Relaxed structures from a DFT study of an adlayer of NO on Si-terminated NbSi2(10-12)

They can include metastable forms and reference structures, such as a clean host or a free molecule. Learned potentials proposed many of the starting structures, and made any amorphous part.

A slab (N6Nb27O6Si60), relaxed in rev-vdW-DF2 with the first 45 atoms held:
99
Lattice="14.3393 0 0 -4.658 10.7008 0 0 0 25" pbc="T T F"
Si 10.837 1.617 6
Si 6.56 2.243 6.037
Si -0.275 5.184 6
Si 9.787 5.81 6.037
Si 2.952 8.751 6
Si -1.325 9.377 6.037
Si 13.782 0.504 6.487
Si 2.67 4.071 6.487
Si 5.897 7.638 6.487
Nb 8.364 0.541 6.881
Si 4.105 1.081 6.863
Nb 11.592 4.108 6.881
Si 7.332 4.648 6.863
Nb 0.479 7.674 6.881
Si 10.559 8.215 6.863
Nb 0.284 2.986 7.313
Nb 3.511 6.553 7.313
Nb 6.738 10.12 7.313
Nb 1.702 0.082 7.744
Nb 4.929 3.648 7.744
Nb 8.156 7.215 7.744
Si 9.119 3.031 7.763
Si -1.993 6.598 7.763
Si 1.234 10.165 7.763
Si 12.238 1.901 8.138
Si 1.126 5.468 8.138
Si 4.353 9.035 8.138
Si 6.803 2.023 8.588
Si 2.526 2.649 8.626
Si 10.03 5.59 8.588
Si 5.753 6.216 8.626
Si -1.082 9.157 8.588
Si 8.981 9.783 8.626
Si 9.748 0.911 9.076
Si -1.364 4.478 9.076
Si 1.863 8.045 9.076
Nb 4.331 0.947 9.47
Si 0.071 1.487 9.451
Nb 7.558 4.514 9.47
Si 3.298 5.054 9.451
Nb 10.785 8.081 9.47
Si 6.525 8.621 9.451
Nb 10.589 3.393 9.901
Nb -0.523 6.96 9.901
Nb 2.704 10.526 9.901
Nb 12.009 0.493 10.329
Si 5.064 3.433 10.34
Nb 0.905 4.062 10.332
Si 8.32 6.997 10.34
Si -2.805 10.561 10.323
Nb 4.114 7.64 10.355
Si 8.215 2.291 10.711
Si 11.407 5.866 10.698
Si 0.317 9.434 10.721
Si 2.79 2.446 11.22
Si 12.84 3.066 11.153
Si 6.008 6.03 11.215
Si 1.725 6.659 11.169
Si 9.226 9.572 11.203
Si 4.932 10.209 11.175
Si 5.758 1.355 11.601
Si 8.894 4.853 11.708
Si -2.201 8.459 11.763
Nb 3.54 4.961 12.043
Nb 0.345 1.383 12.064
Si 10.391 1.868 12.08
Si -0.731 5.437 12.066
Nb 6.771 8.546 12.054
Si 2.473 9.076 12.118
Nb 3.358 0.198 12.432
Nb 6.542 3.832 12.537
Nb 9.841 7.287 12.47
Nb 8 0.864 12.863
Nb 11.188 4.439 12.889
Si 12.355 0.689 12.951
Si 1.205 4.301 12.977
Si 4.446 7.86 12.972
Nb 0.13 8.156 13.006
Si 4.181 2.697 13.308
Si 7.507 6.401 13.285
Si -3.771 9.794 13.252
N 0.53 2.819 13.665
Si 8.868 3.187 13.659
N 3.707 6.415 13.669
Si -1.991 6.788 13.701
N 6.95 9.962 13.67
Si 13.007 2.891 13.926
Si 1.873 6.459 13.936
Si 5.601 0.83 13.966
Si 5.116 10.089 14.018
N 10.7 6.242 14.126
N -0.267 10.173 14.08
N 6.711 5.125 14.214
O 7.498 3.916 14.56
O 10.391 5.103 14.797
O -0.114 9.037 14.834
O -0.06 2.704 15.059
O 3.148 6.261 15.07
O 6.433 9.828 15.086

A slab (N8Nb27O8Si60), relaxed in rev-vdW-DF2 with the first 45 atoms held:
103
Lattice="14.3393 0 0 -4.658 10.7008 0 0 0 25" pbc="T T F"
Si 10.837 1.617 6
Si 6.56 2.243 6.037
Si -0.275 5.184 6
Si 9.787 5.81 6.037
Si 2.952 8.751 6
Si -1.325 9.377 6.037
Si 13.782 0.504 6.487
Si 2.67 4.071 6.487
Si 5.897 7.638 6.487
Nb 8.364 0.541 6.881
Si 4.105 1.081 6.863
Nb 11.592 4.108 6.881
Si 7.332 4.648 6.863
Nb 0.479 7.674 6.881
Si 10.559 8.215 6.863
Nb 0.284 2.986 7.313
Nb 3.511 6.553 7.313
Nb 6.738 10.12 7.313
Nb 1.702 0.082 7.744
Nb 4.929 3.648 7.744
Nb 8.156 7.215 7.744
Si 9.119 3.031 7.763
Si -1.993 6.598 7.763
Si 1.234 10.165 7.763
Si 12.238 1.901 8.138
Si 1.126 5.468 8.138
Si 4.353 9.035 8.138
Si 6.803 2.023 8.588
Si 2.526 2.649 8.626
Si 10.03 5.59 8.588
Si 5.753 6.216 8.626
Si -1.082 9.157 8.588
Si 8.981 9.783 8.626
Si 9.748 0.911 9.076
Si -1.364 4.478 9.076
Si 1.863 8.045 9.076
Nb 4.331 0.947 9.47
Si 0.071 1.487 9.451
Nb 7.558 4.514 9.47
Si 3.298 5.054 9.451
Nb 10.785 8.081 9.47
Si 6.525 8.621 9.451
Nb 10.589 3.393 9.901
Nb -0.523 6.96 9.901
Nb 2.704 10.526 9.901
Nb 12.017 0.501 10.348
Si 5.087 3.45 10.308
Nb 0.906 4.06 10.32
Si 8.301 7.015 10.32
Nb 4.098 7.633 10.299
Si -2.843 10.575 10.297
Si 8.233 2.287 10.687
Si 11.462 5.82 10.69
Si 0.326 9.418 10.677
Si 2.808 2.455 11.195
Si 6.006 6.028 11.178
Si 4.957 10.206 11.161
Si 12.905 3.076 11.273
Si 1.717 6.67 11.277
Si 9.295 9.622 11.269
Si -2.035 8.479 11.424
Si 5.726 1.294 11.638
Si 8.972 4.875 11.681
Nb 3.594 4.937 12.042
Nb 0.415 1.369 12.069
Si 10.361 1.928 12.113
Nb 6.836 8.448 12.121
Si 2.419 9.016 12.103
Si -0.778 5.552 12.188
Nb 3.367 0.134 12.332
Nb 6.493 3.758 12.499
Nb 9.779 7.361 12.459
Nb 7.951 0.942 12.929
Nb 11.244 4.414 12.895
Si 1.212 4.46 12.932
Si 4.427 7.973 12.87
Si 12.344 0.706 12.963
Nb -0.011 8.032 13.096
N 4.7 3.699 13.364
N 8.113 7.327 13.5
N 1.562 0.108 13.622
Si -2.932 9.022 13.595
Si 1.024 10.401 13.565
Si 2.792 2.354 13.709
N 1.067 2.852 13.726
N 3.885 6.482 13.724
N 6.947 9.974 13.665
Si 9.095 3.485 13.771
Si 6.362 6.056 13.79
Si 12.912 2.776 13.949
Si 2.05 6.416 13.964
Si 5.143 10.119 13.974
N 7.529 2.759 14.108
Si -2.619 6.489 14.085
O 2.66 0.777 14.434
O 4.094 3.038 14.515
N -1.79 7.99 14.584
O 4.932 6.247 14.742
O 7.647 6.699 14.703
O 7.253 1.638 14.834
O 0.064 2.859 14.829
O -0.466 8.073 15.077
O 6.405 9.862 15.098

A slab (N8Nb27O8Si60), relaxed in rev-vdW-DF2 with the first 45 atoms held:
103
Lattice="14.3393 0 0 -4.658 10.7008 0 0 0 25" pbc="T T F"
Si 10.837 1.617 6
Si 6.56 2.243 6.037
Si -0.275 5.184 6
Si 9.787 5.81 6.037
Si 2.952 8.751 6
Si -1.325 9.377 6.037
Si 13.782 0.504 6.487
Si 2.67 4.071 6.487
Si 5.897 7.638 6.487
Nb 8.364 0.541 6.881
Si 4.105 1.081 6.863
Nb 11.592 4.108 6.881
Si 7.332 4.648 6.863
Nb 0.479 7.674 6.881
Si 10.559 8.215 6.863
Nb 0.284 2.986 7.313
Nb 3.511 6.553 7.313
Nb 6.738 10.12 7.313
Nb 1.702 0.082 7.744
Nb 4.929 3.648 7.744
Nb 8.156 7.215 7.744
Si 9.119 3.031 7.763
Si -1.993 6.598 7.763
Si 1.234 10.165 7.763
Si 12.238 1.901 8.138
Si 1.126 5.468 8.138
Si 4.353 9.035 8.138
Si 6.803 2.023 8.588
Si 2.526 2.649 8.626
Si 10.03 5.59 8.588
Si 5.753 6.216 8.626
Si -1.082 9.157 8.588
Si 8.981 9.783 8.626
Si 9.748 0.911 9.076
Si -1.364 4.478 9.076
Si 1.863 8.045 9.076
Nb 4.331 0.947 9.47
Si 0.071 1.487 9.451
Nb 7.558 4.514 9.47
Si 3.298 5.054 9.451
Nb 10.785 8.081 9.47
Si 6.525 8.621 9.451
Nb 10.589 3.393 9.901
Nb -0.523 6.96 9.901
Nb 2.704 10.526 9.901
Nb 12.004 0.491 10.345
Si 5.093 3.458 10.301
Nb 0.905 4.059 10.322
Nb 4.115 7.638 10.336
Si -2.846 10.583 10.299
Si 8.307 7.012 10.354
Si 8.229 2.281 10.703
Si 11.461 5.821 10.685
Si 0.334 9.431 10.675
Si 2.801 2.45 11.186
Si 1.706 6.649 11.156
Si 4.936 10.222 11.166
Si 12.898 3.055 11.267
Si 6.054 6.047 11.261
Si 9.302 9.616 11.287
Si -2.022 8.491 11.393
Si 9.004 4.897 11.634
Si 5.727 1.314 11.653
Nb 0.419 1.375 12.078
Si 10.366 1.933 12.108
Nb 3.598 4.918 12.087
Nb 6.782 8.557 12.057
Si 2.463 9.02 12.096
Si -0.798 5.538 12.16
Nb 3.379 0.14 12.331
Nb 6.451 3.766 12.504
Nb 9.741 7.393 12.595
Si 12.359 0.689 12.93
Nb 11.219 4.385 12.88
Si 1.2 4.457 12.917
Nb 7.973 1.01 12.998
Si 4.416 7.931 12.958
Nb 0.004 8.044 13.072
N 4.679 3.699 13.389
N 7.82 7.393 13.549
N 1.575 0.111 13.623
Si -2.845 9.037 13.557
Si 1.06 10.396 13.562
Si 2.785 2.369 13.721
N 1.056 2.859 13.73
N 3.762 6.449 13.655
N 6.918 10.016 13.661
Si 12.896 2.78 13.948
Si 7.257 5.769 13.905
Si 1.941 6.512 13.912
N 7.678 2.883 14.015
Si -2.504 6.46 14.001
Si 5.111 10.061 13.953
Si 8.961 4.171 14.072
O 2.663 0.787 14.439
O 8.881 7.899 14.358
O 4.079 3.037 14.544
N -1.748 7.975 14.566
O 0.037 2.889 14.828
O 7.594 1.789 14.858
O 3.175 6.381 15.08
O -0.452 8.1 15.083
O 6.404 9.838 15.07

A slab (N11Nb27O11Si60), relaxed in rev-vdW-DF2 with the first 45 atoms held:
109
Lattice="14.3393 0 0 -4.658 10.7008 0 0 0 25" pbc="T T F"
Si 10.837 1.617 6
Si 6.56 2.243 6.037
Si -0.275 5.184 6
Si 9.787 5.81 6.037
Si 2.952 8.751 6
Si -1.325 9.377 6.037
Si 13.782 0.504 6.487
Si 2.67 4.071 6.487
Si 5.897 7.638 6.487
Nb 8.364 0.541 6.881
Si 4.105 1.081 6.863
Nb 11.592 4.108 6.881
Si 7.332 4.648 6.863
Nb 0.479 7.674 6.881
Si 10.559 8.215 6.863
Nb 0.284 2.986 7.313
Nb 3.511 6.553 7.313
Nb 6.738 10.12 7.313
Nb 1.702 0.082 7.744
Nb 4.929 3.648 7.744
Nb 8.156 7.215 7.744
Si 9.119 3.031 7.763
Si -1.993 6.598 7.763
Si 1.234 10.165 7.763
Si 12.238 1.901 8.138
Si 1.126 5.468 8.138
Si 4.353 9.035 8.138
Si 6.803 2.023 8.588
Si 2.526 2.649 8.626
Si 10.03 5.59 8.588
Si 5.753 6.216 8.626
Si -1.082 9.157 8.588
Si 8.981 9.783 8.626
Si 9.748 0.911 9.076
Si -1.364 4.478 9.076
Si 1.863 8.045 9.076
Nb 4.331 0.947 9.47
Si 0.071 1.487 9.451
Nb 7.558 4.514 9.47
Si 3.298 5.054 9.451
Nb 10.785 8.081 9.47
Si 6.525 8.621 9.451
Nb 10.589 3.393 9.901
Nb -0.523 6.96 9.901
Nb 2.704 10.526 9.901
Nb 12.003 0.495 10.334
Si 5.112 3.44 10.306
Si 8.308 7.013 10.319
Nb 4.104 7.607 10.327
Si -2.82 10.578 10.293
Nb 0.886 4.099 10.35
Si 8.22 2.278 10.723
Si 11.392 5.877 10.696
Si 0.354 9.421 10.694
Si 2.79 2.458 11.179
Si 12.911 3.011 11.21
Si 1.68 6.685 11.176
Si 9.294 9.641 11.246
Si 4.924 10.188 11.237
Si 6.058 6.058 11.265
Si -2.021 8.489 11.397
Si 5.771 1.295 11.702
Si 8.991 4.908 11.651
Si -0.902 5.506 12.003
Nb 0.44 1.369 12.062
Si 10.388 1.881 12.085
Nb 3.545 4.848 12.109
Nb 6.843 8.527 12.081
Si 2.477 9.075 12.166
Nb 3.411 0.16 12.318
Nb 9.789 7.445 12.427
Nb 6.443 3.788 12.514
Si 12.397 0.644 12.881
Nb 11.221 4.412 12.895
Si 4.028 7.42 12.902
Si 1.134 4.588 13.034
Nb -0.027 8.031 12.994
Nb 8.037 1.047 13.068
N 8.01 7.317 13.41
N 4.737 3.715 13.468
N 1.663 0.073 13.619
Si -2.744 8.962 13.581
Si 2.757 2.494 13.679
N 7.045 10.01 13.698
Si 1.066 10.404 13.658
Si 12.933 2.7 13.831
N 1.011 2.931 13.764
N 3.253 6.183 13.794
N 5.405 7.994 13.824
Si 6.995 5.989 13.945
N 7.951 3.004 13.986
Si 5.265 9.817 14.245
N 0.721 5.843 14.336
O 9.035 7.808 14.27
O 2.701 0.868 14.367
Si 8.842 4.527 14.397
N -1.639 7.868 14.52
O 4.093 3.041 14.566
Si -1.932 6.047 14.569
O -0.005 2.718 14.83
N 10.534 4.611 14.835
O 5.868 6.956 14.804
O 7.761 1.934 14.872
Si 2.155 6.653 14.99
O -0.399 8.332 15.014
O 6.726 9.918 15.145
O -0.402 5.591 15.2
O 11.25 5.524 15.724
O 2.343 7.604 16.171

A slab (N11Nb27O11Si60), relaxed in rev-vdW-DF2 with the first 45 atoms held:
109
Lattice="14.3393 0 0 -4.658 10.7008 0 0 0 25" pbc="T T F"
Si 10.837 1.617 6
Si 6.56 2.243 6.037
Si -0.275 5.184 6
Si 9.787 5.81 6.037
Si 2.952 8.751 6
Si -1.325 9.377 6.037
Si 13.782 0.504 6.487
Si 2.67 4.071 6.487
Si 5.897 7.638 6.487
Nb 8.364 0.541 6.881
Si 4.105 1.081 6.863
Nb 11.592 4.108 6.881
Si 7.332 4.648 6.863
Nb 0.479 7.674 6.881
Si 10.559 8.215 6.863
Nb 0.284 2.986 7.313
Nb 3.511 6.553 7.313
Nb 6.738 10.12 7.313
Nb 1.702 0.082 7.744
Nb 4.929 3.648 7.744
Nb 8.156 7.215 7.744
Si 9.119 3.031 7.763
Si -1.993 6.598 7.763
Si 1.234 10.165 7.763
Si 12.238 1.901 8.138
Si 1.126 5.468 8.138
Si 4.353 9.035 8.138
Si 6.803 2.023 8.588
Si 2.526 2.649 8.626
Si 10.03 5.59 8.588
Si 5.753 6.216 8.626
Si -1.082 9.157 8.588
Si 8.981 9.783 8.626
Si 9.748 0.911 9.076
Si -1.364 4.478 9.076
Si 1.863 8.045 9.076
Nb 4.331 0.947 9.47
Si 0.071 1.487 9.451
Nb 7.558 4.514 9.47
Si 3.298 5.054 9.451
Nb 10.785 8.081 9.47
Si 6.525 8.621 9.451
Nb 10.589 3.393 9.901
Nb -0.523 6.96 9.901
Nb 2.704 10.526 9.901
Nb 12.006 0.493 10.329
Si 5.089 3.45 10.311
Si 8.312 7.022 10.324
Nb 4.109 7.608 10.303
Si -2.828 10.578 10.28
Nb 0.888 4.088 10.359
Si 8.225 2.269 10.724
Si 11.436 5.85 10.718
Si 0.374 9.424 10.661
Si 2.783 2.459 11.183
Si 12.898 3.054 11.226
Si 1.672 6.66 11.237
Si 9.306 9.621 11.246
Si 4.926 10.178 11.218
Si 6.046 6.051 11.273
Si -2.028 8.499 11.372
Si 9.037 4.901 11.62
Si 5.765 1.305 11.687
Nb 0.423 1.345 12.041
Si -0.767 5.516 12.039
Si 10.377 1.902 12.115
Nb 3.546 4.808 12.141
Nb 6.845 8.513 12.085
Si 2.464 9.201 12.192
Nb 3.409 0.165 12.3
Nb 9.806 7.424 12.446
Nb 6.459 3.765 12.518
Si 12.369 0.613 12.848
Si 4.059 7.551 12.807
Nb -0.013 8.205 13.008
Nb 8.058 0.993 13.059
Nb 11.243 4.43 13.11
Si 1.16 4.449 13.154
N 8.031 7.327 13.425
N 4.733 3.694 13.475
N 1.649 0.074 13.586
Si -2.794 8.984 13.553
Si 2.758 2.466 13.699
Si 12.956 2.619 13.725
N 0.952 2.754 13.729
N 7.091 9.977 13.698
Si 1.055 10.505 13.716
Si 6.926 6.046 13.848
N 3.274 6.351 13.782
N 5.4 8.052 13.809
N 7.754 2.907 13.991
Si 8.687 4.427 14.078
Si -1.612 6.218 14.172
Si 5.289 9.866 14.209
O 9.035 7.812 14.294
O 2.702 0.82 14.353
Si 1.699 6.887 14.425
O 4.128 2.966 14.564
N -1.631 8.014 14.563
N 0.916 5.324 14.702
O -0.069 2.648 14.821
O 5.832 6.977 14.757
O 7.804 1.854 14.892
N 11.246 4.042 15.021
O -0.489 8.556 15.114
O 6.732 9.947 15.138
O -0.435 5.561 15.199
O 3.166 6.827 15.277
O 11.257 3.834 16.184

A slab (N11Nb27O11Si60), relaxed in rev-vdW-DF2 with the first 45 atoms held:
109
Lattice="14.3393 0 0 -4.658 10.7008 0 0 0 25" pbc="T T F"
Si 10.837 1.617 6
Si 6.56 2.243 6.037
Si -0.275 5.184 6
Si 9.787 5.81 6.037
Si 2.952 8.751 6
Si -1.325 9.377 6.037
Si 13.782 0.504 6.487
Si 2.67 4.071 6.487
Si 5.897 7.638 6.487
Nb 8.364 0.541 6.881
Si 4.105 1.081 6.863
Nb 11.592 4.108 6.881
Si 7.332 4.648 6.863
Nb 0.479 7.674 6.881
Si 10.559 8.215 6.863
Nb 0.284 2.986 7.313
Nb 3.511 6.553 7.313
Nb 6.738 10.12 7.313
Nb 1.702 0.082 7.744
Nb 4.929 3.648 7.744
Nb 8.156 7.215 7.744
Si 9.119 3.031 7.763
Si -1.993 6.598 7.763
Si 1.234 10.165 7.763
Si 12.238 1.901 8.138
Si 1.126 5.468 8.138
Si 4.353 9.035 8.138
Si 6.803 2.023 8.588
Si 2.526 2.649 8.626
Si 10.03 5.59 8.588
Si 5.753 6.216 8.626
Si -1.082 9.157 8.588
Si 8.981 9.783 8.626
Si 9.748 0.911 9.076
Si -1.364 4.478 9.076
Si 1.863 8.045 9.076
Nb 4.331 0.947 9.47
Si 0.071 1.487 9.451
Nb 7.558 4.514 9.47
Si 3.298 5.054 9.451
Nb 10.785 8.081 9.47
Si 6.525 8.621 9.451
Nb 10.589 3.393 9.901
Nb -0.523 6.96 9.901
Nb 2.704 10.526 9.901
Si 5.08 3.441 10.307
Nb 0.876 4.072 10.341
Si 8.304 6.983 10.33
Si -2.792 10.583 10.292
Nb 11.994 0.443 10.382
Nb 4.099 7.639 10.358
Si 11.346 5.89 10.726
Si 0.354 9.415 10.7
Si 8.251 2.297 10.752
Si 9.351 9.622 11.058
Si 2.791 2.473 11.213
Si 12.893 2.909 11.198
Si 5.99 5.986 11.187
Si 4.95 10.258 11.18
Si 1.688 6.688 11.252
Si -2.048 8.47 11.423
Si 5.73 1.352 11.703
Si 8.991 4.942 11.687
Si -0.922 5.376 11.921
Nb 0.384 1.299 12.109
Si 10.384 1.875 12.104
Nb 3.575 4.877 12.136
Nb 6.877 8.419 12.05
Si 2.477 9.225 12.157
Nb 3.389 0.147 12.338
Nb 9.73 7.526 12.442
Nb 6.441 3.789 12.505
Nb 11.257 4.339 12.864
Si 4.257 7.853 12.901
Si 1.147 4.463 12.963
Nb 7.975 1.149 13.127
Nb 0.072 8.11 13.088
Si 8.115 10.614 13.182
N 8.454 8.854 13.448
N 4.755 3.772 13.505
Si -2.767 8.939 13.632
N 1.662 0.048 13.65
Si 2.751 2.476 13.698
N 3.575 6.467 13.73
Si 7.646 6.477 13.71
N 5.49 8.769 13.733
Si 1.066 10.481 13.697
N 0.975 2.85 13.767
Si 12.888 2.482 13.919
N 7.852 3.142 14.026
N 0.559 5.792 14.104
Si 8.908 4.567 14.161
Si 1.93 6.977 14.308
N 11.6 0.313 14.443
O 2.7 0.841 14.383
Si 5.244 10.44 14.432
Si -1.982 6.046 14.517
N -1.633 7.854 14.545
O 8.593 7.859 14.512
O 4.104 3.013 14.551
N 10.543 4.547 14.808
O 7.662 2.089 14.912
O -0.003 2.658 14.852
O 11.87 1.612 14.99
O -0.438 5.535 15.115
O -0.415 8.276 15.112
O 5.424 8.914 15.23
O 3.195 6.571 15.31
O 11.18 5.553 15.657

A slab (N11Nb27O11Si60), relaxed in rev-vdW-DF2 with the first 45 atoms held:
109
Lattice="14.3393 0 0 -4.658 10.7008 0 0 0 25" pbc="T T F"
Si 10.837 1.617 6
Si 6.56 2.243 6.037
Si -0.275 5.184 6
Si 9.787 5.81 6.037
Si 2.952 8.751 6
Si -1.325 9.377 6.037
Si 13.782 0.504 6.487
Si 2.67 4.071 6.487
Si 5.897 7.638 6.487
Nb 8.364 0.541 6.881
Si 4.105 1.081 6.863
Nb 11.592 4.108 6.881
Si 7.332 4.648 6.863
Nb 0.479 7.674 6.881
Si 10.559 8.215 6.863
Nb 0.284 2.986 7.313
Nb 3.511 6.553 7.313
Nb 6.738 10.12 7.313
Nb 1.702 0.082 7.744
Nb 4.929 3.648 7.744
Nb 8.156 7.215 7.744
Si 9.119 3.031 7.763
Si -1.993 6.598 7.763
Si 1.234 10.165 7.763
Si 12.238 1.901 8.138
Si 1.126 5.468 8.138
Si 4.353 9.035 8.138
Si 6.803 2.023 8.588
Si 2.526 2.649 8.626
Si 10.03 5.59 8.588
Si 5.753 6.216 8.626
Si -1.082 9.157 8.588
Si 8.981 9.783 8.626
Si 9.748 0.911 9.076
Si -1.364 4.478 9.076
Si 1.863 8.045 9.076
Nb 4.331 0.947 9.47
Si 0.071 1.487 9.451
Nb 7.558 4.514 9.47
Si 3.298 5.054 9.451
Nb 10.785 8.081 9.47
Si 6.525 8.621 9.451
Nb 10.589 3.393 9.901
Nb -0.523 6.96 9.901
Nb 2.704 10.526 9.901
Nb 12.006 0.49 10.34
Si 5.067 3.45 10.297
Nb 0.892 4.066 10.341
Si 8.301 6.998 10.341
Nb 4.119 7.634 10.349
Si -2.832 10.571 10.297
Si 8.227 2.289 10.686
Si 11.36 5.89 10.725
Si 0.36 9.395 10.694
Si 2.804 2.43 11.19
Si 12.919 2.969 11.201
Si 6.042 6.037 11.243
Si 1.718 6.643 11.197
Si 4.934 10.218 11.167
Si 9.309 9.601 11.26
Si -2.002 8.484 11.388
Si 5.756 1.31 11.65
Si 8.98 4.9 11.725
Si -0.88 5.415 11.946
Nb 0.44 1.313 12.089
Si 10.382 1.915 12.092
Nb 3.584 4.898 12.121
Nb 6.801 8.548 12.052
Si 2.477 9.039 12.108
Nb 3.4 0.107 12.341
Nb 6.457 3.766 12.468
Nb 9.686 7.426 12.538
Si 12.349 0.627 12.91
Si 1.212 4.41 12.927
Nb 11.3 4.378 12.884
Nb 7.987 1.063 12.987
Si 4.448 7.946 12.977
Nb 0.095 7.99 13.045
N 4.708 3.682 13.408
N 1.628 0.004 13.627
N 7.815 7.434 13.582
Si -2.756 8.899 13.575
Si 1.084 10.337 13.598
Si 2.828 2.342 13.716
N 3.885 6.441 13.676
N 6.87 10.011 13.671
Si 13.022 2.68 13.807
N 1.098 2.821 13.768
Si 7.329 5.774 13.765
Si 2.06 6.661 13.941
N 7.937 2.954 13.954
N 0.451 5.742 14.032
Si 5.061 10.051 13.985
Si 9.041 4.357 14.316
O 8.912 7.919 14.342
O 2.705 0.733 14.413
O 4.15 2.943 14.544
N -1.621 7.83 14.518
Si -2.007 6.028 14.586
O 7.6 1.913 14.818
O 0.076 2.683 14.832
N 10.654 4.438 14.906
O -0.447 5.51 15.114
O 3.211 6.442 15.123
O -0.386 8.246 15.053
O 6.38 9.832 15.078
N 2.04 9.991 15.225
O 11.236 5.488 15.768
O 1.954 10.522 16.282

A slab (N12Nb27O12Si60), relaxed in rev-vdW-DF2 with the first 45 atoms held:
111
Lattice="14.3393 0 0 -4.658 10.7008 0 0 0 25" pbc="T T F"
Si 10.837 1.617 6
Si 6.56 2.243 6.037
Si -0.275 5.184 6
Si 9.787 5.81 6.037
Si 2.952 8.751 6
Si -1.325 9.377 6.037
Si 13.782 0.504 6.487
Si 2.67 4.071 6.487
Si 5.897 7.638 6.487
Nb 8.364 0.541 6.881
Si 4.105 1.081 6.863
Nb 11.592 4.108 6.881
Si 7.332 4.648 6.863
Nb 0.479 7.674 6.881
Si 10.559 8.215 6.863
Nb 0.284 2.986 7.313
Nb 3.511 6.553 7.313
Nb 6.738 10.12 7.313
Nb 1.702 0.082 7.744
Nb 4.929 3.648 7.744
Nb 8.156 7.215 7.744
Si 9.119 3.031 7.763
Si -1.993 6.598 7.763
Si 1.234 10.165 7.763
Si 12.238 1.901 8.138
Si 1.126 5.468 8.138
Si 4.353 9.035 8.138
Si 6.803 2.023 8.588
Si 2.526 2.649 8.626
Si 10.03 5.59 8.588
Si 5.753 6.216 8.626
Si -1.082 9.157 8.588
Si 8.981 9.783 8.626
Si 9.748 0.911 9.076
Si -1.364 4.478 9.076
Si 1.863 8.045 9.076
Nb 4.331 0.947 9.47
Si 0.071 1.487 9.451
Nb 7.558 4.514 9.47
Si 3.298 5.054 9.451
Nb 10.785 8.081 9.47
Si 6.525 8.621 9.451
Nb 10.589 3.393 9.901
Nb -0.523 6.96 9.901
Nb 2.704 10.526 9.901
Nb 12.005 0.47 10.312
Si 5.096 3.472 10.298
Nb 0.895 4.061 10.322
Si 8.322 7.023 10.308
Nb 4.098 7.589 10.314
Si -2.795 10.59 10.303
Si 8.187 2.305 10.732
Si 0.305 9.437 10.686
Si 11.466 5.835 10.753
Si 12.851 3.01 11.092
Si 1.676 6.602 11.123
Si 2.787 2.485 11.206
Si 6.064 6.073 11.249
Si 9.27 9.568 11.228
Si 4.957 10.104 11.169
Si 8.991 4.895 11.6
Si -2.171 8.445 11.557
Si 5.771 1.402 11.662
Nb 0.379 1.375 12.043
Si 10.379 1.839 12.047
Nb 3.539 4.979 12.078
Nb 6.864 8.516 12.078
Si -0.788 5.492 12.166
Si 2.421 9.11 12.164
Nb 6.571 3.832 12.511
Nb 9.789 7.295 12.483
Nb 3.231 0.225 12.571
Si 12.362 0.742 12.879
Si 1.218 4.28 12.924
Si 3.975 7.542 12.895
Nb 8.109 0.801 13.024
Nb -0.028 8.269 12.986
Nb 11.136 4.319 13.06
N 1.324 0.133 13.325
Si 4.214 2.819 13.258
N 7.934 7.176 13.409
N 0.519 2.845 13.632
Si 8.886 3.245 13.652
N 7.133 10.036 13.688
Si 1.045 10.646 13.653
Si 13.061 2.814 13.811
N 3.417 6.17 13.764
N -0.997 6.514 13.831
N 5.354 8.13 13.8
Si 5.318 9.936 14.009
Si 6.744 6.015 14.053
Si 1.298 6.275 14.141
N -1.249 9.365 14.084
Si -2.752 6.532 14.226
N 3.885 1.435 14.282
O 8.914 7.67 14.3
N 7.437 3.888 14.425
Si -2.871 8.904 14.361
O -3.803 10.277 14.553
O 5.768 7.176 14.83
O 5.071 0.908 14.924
N 7.901 1.083 14.932
O -0.112 2.737 15.038
N 11.244 4.567 15.013
O -0.196 6.115 15.014
O 2.72 6.189 15.047
O 6.6 10.113 15.11
O 7.442 5.083 15.267
O -2.915 7.638 15.466
O 7.775 1.241 16.087
O 11.24 4.537 16.212
